Relaxed structures: I41md TaP(101) on I41/amd YPO4(100)

4 cells of TaP(101) on 2 of YPO4(100), with [010] along [010]; the film is strained by +3.4% and +1.8% in the plane and −1.7% along its normal. The learned potential PET-MAD placed the film on the substrate, for up to three pairs of terminations. DFT then relaxed up to 6 Å on each side of the interface, with the rest of the substrate held and the rest of the film rigid, and the same atoms of each slab alone.

The interface (96 O, 56 P, 32 Ta and 24 Y atoms), relaxed in r2SCAN+rVV10:
208
Lattice="0 6.8611 0 -12.0437 0 0 0 0 46.08" pbc="T T F"
O -6.538 0 6.683
O -0.516 0 6.683
O -7.014 3.429 6.683
O -0.992 3.429 6.683
P -7.546 0 7.804
P -1.524 0 7.804
O -8.552 1.186 7.794
O -2.53 1.186 7.794
O -11.021 2.244 7.793
O -4.999 2.244 7.793
P -12.027 3.431 7.803
P -6.005 3.431 7.803
O -11.023 4.618 7.789
O -5.001 4.618 7.789
O -8.551 5.674 7.791
O -2.529 5.674 7.791
Y -10.633 0 7.924
Y -4.612 0 7.924
Y -8.941 3.431 7.927
Y -2.919 3.431 7.927
O -6.895 3.432 9.092
O -0.873 3.432 9.092
O -6.655 6.86 9.092
O -0.633 6.86 9.092
O -9.563 3.433 10.11
O -3.541 3.433 10.11
O -10.011 6.859 10.11
O -3.989 6.859 10.11
P -9.042 0 11.31
Y -6.04 0.001 11.307
P -3.02 0 11.31
Y -0.018 0.001 11.307
O -8.088 1.206 11.312
O -2.066 1.206 11.312
O -11.485 2.226 11.312
O -5.463 2.226 11.312
P -10.53 3.431 11.311
Y -7.51 3.432 11.306
P -4.508 3.431 11.311
Y -1.488 3.432 11.306
O -11.486 4.636 11.315
O -5.464 4.636 11.315
O -8.086 5.656 11.313
O -2.064 5.656 11.313
O -9.989 0 12.521
O -3.967 0 12.521
O -9.582 3.431 12.521
O -3.56 3.431 12.521
O -6.571 0 13.544
O -0.549 0 13.544
O -6.978 3.431 13.544
O -0.956 3.431 13.544
Y -10.538 0 14.748
P -7.527 0 14.748
Y -4.516 0 14.748
P -1.505 0 14.748
O -8.484 1.204 14.748
O -2.462 1.204 14.748
O -11.087 2.227 14.748
O -5.065 2.227 14.748
Y -9.033 3.431 14.748
P -6.022 3.431 14.748
Y -3.011 3.431 14.748
P 0 3.431 14.748
O -11.087 4.634 14.748
O -5.065 4.634 14.748
O -8.484 5.658 14.748
O -2.462 5.658 14.748
O -6.571 0 15.951
O -0.549 0 15.951
O -6.978 3.431 15.951
O -0.956 3.431 15.951
O -9.989 0 16.975
O -3.967 0 16.975
O -9.582 3.431 16.975
O -3.56 3.431 16.975
P -9.033 0 18.178
Y -6.022 0 18.178
P -3.011 0 18.178
Y 0 0 18.178
O -8.076 1.204 18.178
O -2.054 1.204 18.178
O -11.495 2.227 18.178
O -5.473 2.227 18.178
P -10.538 3.431 18.178
Y -7.527 3.431 18.178
P -4.516 3.431 18.178
Y -1.505 3.431 18.178
O -11.495 4.634 18.178
O -5.473 4.634 18.178
O -8.076 5.658 18.178
O -2.054 5.658 18.178
O -9.989 0 19.382
O -3.967 0 19.382
O -9.582 3.431 19.382
O -3.56 3.431 19.382
O -6.571 0 20.405
O -0.549 0 20.405
O -6.978 3.431 20.405
O -0.956 3.431 20.405
Y -10.544 0 21.612
Y -4.522 0 21.612
P -1.509 0.004 21.611
O -8.486 1.205 21.62
O -2.478 1.201 21.596
O -11.079 2.228 21.621
O -5.08 2.228 21.639
Y -9.03 3.434 21.603
P -6.035 3.439 21.626
Y -3.009 3.427 21.603
P -0.013 3.422 21.627
O -11.103 4.633 21.639
O -5.057 4.633 21.622
O -8.499 5.66 21.596
O -2.464 5.657 21.621
P -7.531 6.858 21.611
O -0.552 0.027 22.816
O -0.99 3.393 22.814
O -7.012 3.47 22.814
O -6.574 6.832 22.816
O -3.959 0.013 23.861
O -3.492 3.33 23.853
O -9.513 3.535 23.853
O -9.981 6.845 23.861
O -8.05 1.313 24.929
O -5.568 2.203 24.872
O -11.463 2.255 24.857
P -4.562 3.352 24.949
P -10.584 3.508 24.949
O -5.44 4.607 24.856
O -11.588 4.658 24.873
O -2.03 5.549 24.929
Y -12.019 0.003 25.048
P -9.005 0.129 25.038
P -2.983 6.735 25.038
Y -5.997 6.858 25.048
Y -1.526 3.348 25.105
Y -7.547 3.515 25.105
O -2.045 1.091 25.154
O -8.068 5.771 25.153
O -9.951 0.29 26.248
O -3.929 6.57 26.247
O -3.726 3.213 26.254
O -9.748 3.651 26.253
P -6.292 0.928 27.786
P -0.286 2.525 27.768
P -6.308 4.336 27.768
P -0.27 5.934 27.786
Ta -10.497 0.753 28.282
Ta -4.457 2.677 28.271
Ta -10.479 4.185 28.271
Ta -4.475 6.109 28.282
Ta -1.553 0.833 29.102
Ta -7.571 2.614 29.101
Ta -1.549 4.248 29.1
Ta -7.575 6.029 29.102
P -3.925 0.913 30.016
P -9.947 2.522 30.008
P -3.925 4.34 30.008
P -9.947 5.949 30.016
P -7.169 0.875 30.903
P -1.145 2.555 30.91
P -7.166 4.307 30.91
P -1.148 5.987 30.903
Ta -11.35 0.835 31.352
Ta -5.329 2.595 31.35
Ta -11.351 4.266 31.35
Ta -5.328 6.027 31.352
Ta -2.562 0.853 32.154
Ta -8.585 2.578 32.153
Ta -2.563 4.284 32.153
Ta -8.584 6.009 32.154
P -4.88 0.858 33.192
P -10.902 2.573 33.192
P -4.88 4.288 33.192
P -10.902 6.003 33.192
P -8.129 0.858 34
P -2.107 2.573 34
P -8.129 4.288 34
P -2.107 6.003 34
Ta -0.269 0.86 34.463
Ta -6.291 2.575 34.463
Ta -0.269 4.291 34.463
Ta -6.291 6.006 34.463
Ta -3.479 0.857 35.3
Ta -9.5 2.573 35.3
Ta -3.479 4.288 35.3
Ta -9.5 6.003 35.3
P -5.849 0.86 36.243
P -11.871 2.576 36.243
P -5.849 4.291 36.243
P -11.871 6.006 36.243
P -9.062 0.858 37.22
P -3.04 2.573 37.22
P -9.062 4.288 37.22
P -3.04 6.004 37.22
Ta -1.131 0.86 37.651
Ta -7.152 2.575 37.651
Ta -1.131 4.291 37.651
Ta -7.152 6.006 37.651
Ta -4.573 0.857 38.247
Ta -10.595 2.572 38.247
Ta -4.573 4.287 38.247
Ta -10.595 6.003 38.247
P -6.624 0.863 39.457
P -0.602 2.578 39.457
P -6.624 4.293 39.457
P -0.602 6.009 39.457

The strained slab of I41md TaP(101) alone (32 P and 32 Ta atoms), relaxed in r2SCAN+rVV10:
64
Lattice="0 6.8611 0 -12.0437 0 0 0 0 25.6" pbc="T T F"
P -6.273 0.857 6.969
P -0.251 2.573 6.969
P -6.273 4.288 6.969
P -0.251 6.003 6.969
Ta -10.586 0.857 7.555
Ta -4.564 2.573 7.555
Ta -10.586 4.288 7.555
Ta -4.564 6.003 7.555
Ta -1.612 0.857 8.228
Ta -7.634 2.573 8.228
Ta -1.612 4.288 8.228
Ta -7.634 6.003 8.228
P -3.938 0.857 9.241
P -9.959 2.573 9.241
P -3.938 4.288 9.241
P -9.959 6.003 9.241
P -7.206 0.857 10.061
P -1.184 2.572 10.061
P -7.206 4.288 10.061
P -1.184 6.003 10.061
Ta -11.379 0.857 10.536
Ta -5.357 2.573 10.536
Ta -11.379 4.288 10.536
Ta -5.357 6.003 10.536
Ta -2.579 0.857 11.347
Ta -8.6 2.572 11.347
Ta -2.579 4.288 11.347
Ta -8.6 6.003 11.347
P -4.903 0.857 12.384
P -10.925 2.572 12.384
P -4.903 4.287 12.384
P -10.925 6.003 12.384
P -8.152 0.857 13.192
P -2.13 2.572 13.192
P -8.152 4.287 13.192
P -2.13 6.003 13.192
Ta -0.292 0.859 13.655
Ta -6.314 2.575 13.655
Ta -0.292 4.29 13.655
Ta -6.314 6.005 13.655
Ta -3.502 0.857 14.492
Ta -9.524 2.572 14.492
Ta -3.502 4.287 14.492
Ta -9.524 6.003 14.492
P -5.872 0.86 15.436
P -11.894 2.575 15.436
P -5.872 4.29 15.436
P -11.894 6.005 15.436
P -9.085 0.857 16.412
P -3.063 2.572 16.412
P -9.085 4.288 16.412
P -3.063 6.003 16.412
Ta -1.154 0.859 16.844
Ta -7.176 2.575 16.844
Ta -1.154 4.29 16.844
Ta -7.176 6.005 16.844
Ta -4.596 0.856 17.439
Ta -10.618 2.571 17.439
Ta -4.596 4.287 17.439
Ta -10.618 6.002 17.439
P -6.647 0.862 18.649
P -0.625 2.577 18.649
P -6.647 4.293 18.649
P -0.625 6.008 18.649

The interface (96 O, 56 P, 32 Ta and 24 Y atoms), relaxed in r2SCAN+rVV10:
208
Lattice="0 6.8611 0 -12.0437 0 0 0 0 46.08" pbc="T T F"
O -6.538 0 6.781
O -0.516 0 6.781
O -7.014 3.429 6.781
O -0.992 3.429 6.781
P -7.546 0 7.902
P -1.524 0 7.902
O -8.552 1.186 7.892
O -2.53 1.186 7.892
O -11.021 2.244 7.891
O -4.999 2.244 7.891
P -12.027 3.431 7.902
P -6.005 3.431 7.902
O -11.023 4.618 7.888
O -5.001 4.618 7.888
O -8.551 5.674 7.889
O -2.529 5.674 7.889
Y -10.633 0 8.023
Y -4.612 0 8.023
Y -8.941 3.431 8.025
Y -2.919 3.431 8.025
O -6.895 3.432 9.191
O -0.873 3.432 9.191
O -6.655 6.86 9.19
O -0.633 6.86 9.19
O -9.563 3.433 10.208
O -3.541 3.433 10.208
O -10.011 6.859 10.208
O -3.989 6.859 10.208
P -9.042 0 11.409
Y -6.04 0.001 11.405
P -3.02 0 11.409
Y -0.018 0.001 11.405
O -8.088 1.206 11.41
O -2.066 1.206 11.41
O -11.485 2.226 11.41
O -5.463 2.226 11.41
P -10.53 3.431 11.41
Y -7.51 3.432 11.404
P -4.508 3.431 11.41
Y -1.488 3.432 11.404
O -11.486 4.636 11.413
O -5.464 4.636 11.413
O -8.086 5.656 11.412
O -2.064 5.656 11.412
O -9.989 0 12.619
O -3.967 0 12.619
O -9.582 3.431 12.619
O -3.56 3.431 12.619
O -6.571 0 13.643
O -0.549 0 13.643
O -6.978 3.431 13.643
O -0.956 3.431 13.643
Y -10.538 0 14.846
P -7.527 0 14.846
Y -4.516 0 14.846
P -1.505 0 14.846
O -8.484 1.204 14.846
O -2.462 1.204 14.846
O -11.087 2.227 14.846
O -5.065 2.227 14.846
Y -9.033 3.431 14.846
P -6.022 3.431 14.846
Y -3.011 3.431 14.846
P 0 3.431 14.846
O -11.087 4.634 14.846
O -5.065 4.634 14.846
O -8.484 5.658 14.846
O -2.462 5.658 14.846
O -6.571 0 16.05
O -0.549 0 16.05
O -6.978 3.431 16.05
O -0.956 3.431 16.05
O -9.989 0 17.073
O -3.967 0 17.073
O -9.582 3.431 17.073
O -3.56 3.431 17.073
P -9.033 0 18.277
Y -6.022 0 18.277
P -3.011 0 18.277
Y 0 0 18.277
O -8.076 1.204 18.277
O -2.054 1.204 18.277
O -11.495 2.227 18.277
O -5.473 2.227 18.277
P -10.538 3.431 18.277
Y -7.527 3.431 18.277
P -4.516 3.431 18.277
Y -1.505 3.431 18.277
O -11.495 4.634 18.277
O -5.473 4.634 18.277
O -8.076 5.658 18.277
O -2.054 5.658 18.277
O -9.989 0 19.48
O -3.967 0 19.48
O -9.582 3.431 19.48
O -3.56 3.431 19.48
O -6.571 0 20.504
O -0.549 0 20.504
O -6.978 3.431 20.504
O -0.956 3.431 20.504
Y -10.527 0.001 21.709
P -1.494 0.002 21.719
O -8.473 1.206 21.717
O -2.456 1.205 21.719
O -11.087 2.226 21.708
O -5.063 2.226 21.713
Y -9.036 3.43 21.712
P -6.023 3.431 21.712
Y -3.014 3.432 21.714
P -0.001 3.431 21.712
O -11.085 4.635 21.713
O -5.065 4.636 21.707
O -8.479 5.657 21.719
O -2.451 5.656 21.718
P -7.516 6.86 21.719
Y -4.506 6.86 21.708
O -0.522 0.006 22.916
O -6.984 3.433 22.917
O -0.964 3.429 22.916
O -6.546 6.856 22.917
O -9.948 0.044 23.929
O -9.602 3.393 23.936
O -3.584 3.47 23.937
O -3.929 6.819 23.925
Y -11.97 0.041 25.139
P -2.975 0.013 25.148
O -2.017 1.223 25.088
O -5.478 2.196 25.12
Y -7.564 3.402 25.131
Y -1.543 3.462 25.13
O -11.501 4.668 25.11
O -8.04 5.64 25.099
Y -5.945 6.822 25.142
O -7.997 1.17 25.182
O -11.534 2.279 25.224
P -4.511 3.4 25.18
P -10.536 3.463 25.173
O -5.51 4.585 25.233
O -1.974 5.694 25.171
P -8.998 6.85 25.154
O -3.927 0.005 26.339
O -9.562 3.487 26.349
O -9.959 6.856 26.34
O -3.532 3.375 26.35
P -0.803 0.865 28.032
P -6.833 2.66 28.038
P -0.812 4.316 28.035
P -6.823 6.11 28.036
P -4.028 0.928 28.914
P -10.044 2.616 28.893
P -4.028 4.362 28.892
P -10.044 6.05 28.917
Ta -8.226 0.936 29.3
Ta -2.199 2.601 29.282
Ta -8.218 4.376 29.288
Ta -2.209 6.041 29.296
Ta -11.439 0.925 30.037
Ta -5.424 2.638 30.028
Ta -11.447 4.342 30.024
Ta -5.415 6.056 30.042
P -1.727 0.916 31.14
P -7.753 2.639 31.141
P -1.731 4.34 31.137
P -7.749 6.064 31.143
P -4.982 0.916 31.94
P -11.001 2.638 31.938
P -4.978 4.343 31.941
P -11.005 6.066 31.937
Ta -9.16 0.916 32.436
Ta -3.137 2.628 32.437
Ta -9.161 4.348 32.438
Ta -3.137 6.06 32.435
Ta -0.333 0.921 33.243
Ta -6.355 2.636 33.243
Ta -0.333 4.352 33.243
Ta -6.355 6.067 33.243
P -2.671 0.909 34.268
P -8.693 2.624 34.268
P -2.671 4.34 34.268
P -8.693 6.055 34.268
P -5.976 0.915 35.083
P -11.997 2.631 35.083
P -5.976 4.346 35.083
P -11.997 6.061 35.083
Ta -10.139 0.914 35.5
Ta -4.117 2.63 35.5
Ta -10.139 4.345 35.5
Ta -4.117 6.06 35.5
Ta -1.292 0.914 36.418
Ta -7.314 2.629 36.418
Ta -1.292 4.344 36.418
Ta -7.314 6.059 36.418
P -3.684 0.916 37.254
P -9.706 2.631 37.254
P -3.684 4.347 37.254
P -9.706 6.062 37.254
P -6.872 0.914 38.418
P -0.851 2.629 38.418
P -6.872 4.345 38.418
P -0.851 6.06 38.418
Ta -10.908 0.916 38.621
Ta -4.886 2.631 38.621
Ta -10.908 4.347 38.621
Ta -4.886 6.062 38.621
Ta -2.559 0.915 39.302
Ta -8.581 2.63 39.302
Ta -2.559 4.346 39.302
Ta -8.581 6.061 39.302

The strained slab of I41md TaP(101) alone (32 P and 32 Ta atoms), relaxed in r2SCAN+rVV10:
64
Lattice="0 6.8611 0 -12.0437 0 0 0 0 25.6" pbc="T T F"
P -0.666 0.92 7.205
P -6.687 2.635 7.205
P -0.666 4.35 7.205
P -6.688 6.066 7.205
P -3.894 0.92 7.912
P -9.916 2.635 7.912
P -3.894 4.351 7.912
P -9.916 6.066 7.912
Ta -8.104 0.92 8.419
Ta -2.082 2.635 8.419
Ta -8.104 4.35 8.419
Ta -2.082 6.066 8.419
Ta -11.286 0.92 9.153
Ta -5.264 2.635 9.153
Ta -11.286 4.351 9.153
Ta -5.264 6.066 9.153
P -1.596 0.919 10.255
P -7.618 2.635 10.255
P -1.596 4.35 10.255
P -7.618 6.065 10.255
P -4.844 0.92 11.056
P -10.866 2.636 11.056
P -4.844 4.351 11.056
P -10.866 6.066 11.056
Ta -9.021 0.918 11.559
Ta -2.999 2.633 11.559
Ta -9.021 4.348 11.559
Ta -2.999 6.064 11.559
Ta -0.201 0.923 12.366
Ta -6.223 2.639 12.366
Ta -0.201 4.354 12.366
Ta -6.223 6.069 12.366
P -2.538 0.911 13.39
P -8.56 2.627 13.39
P -2.538 4.342 13.39
P -8.56 6.057 13.39
P -5.843 0.918 14.206
P -11.865 2.633 14.206
P -5.843 4.348 14.206
P -11.865 6.064 14.206
Ta -10.006 0.917 14.623
Ta -3.984 2.632 14.623
Ta -10.006 4.347 14.623
Ta -3.984 6.063 14.623
Ta -1.16 0.916 15.541
Ta -7.182 2.631 15.541
Ta -1.16 4.346 15.541
Ta -7.182 6.062 15.541
P -3.551 0.919 16.376
P -9.573 2.634 16.376
P -3.551 4.349 16.376
P -9.573 6.064 16.376
P -6.74 0.917 17.541
P -0.718 2.632 17.541
P -6.74 4.347 17.541
P -0.718 6.062 17.541
Ta -10.775 0.919 17.744
Ta -4.753 2.634 17.744
Ta -10.775 4.349 17.744
Ta -4.753 6.064 17.744
Ta -2.426 0.917 18.424
Ta -8.448 2.633 18.424
Ta -2.426 4.348 18.424
Ta -8.448 6.063 18.424
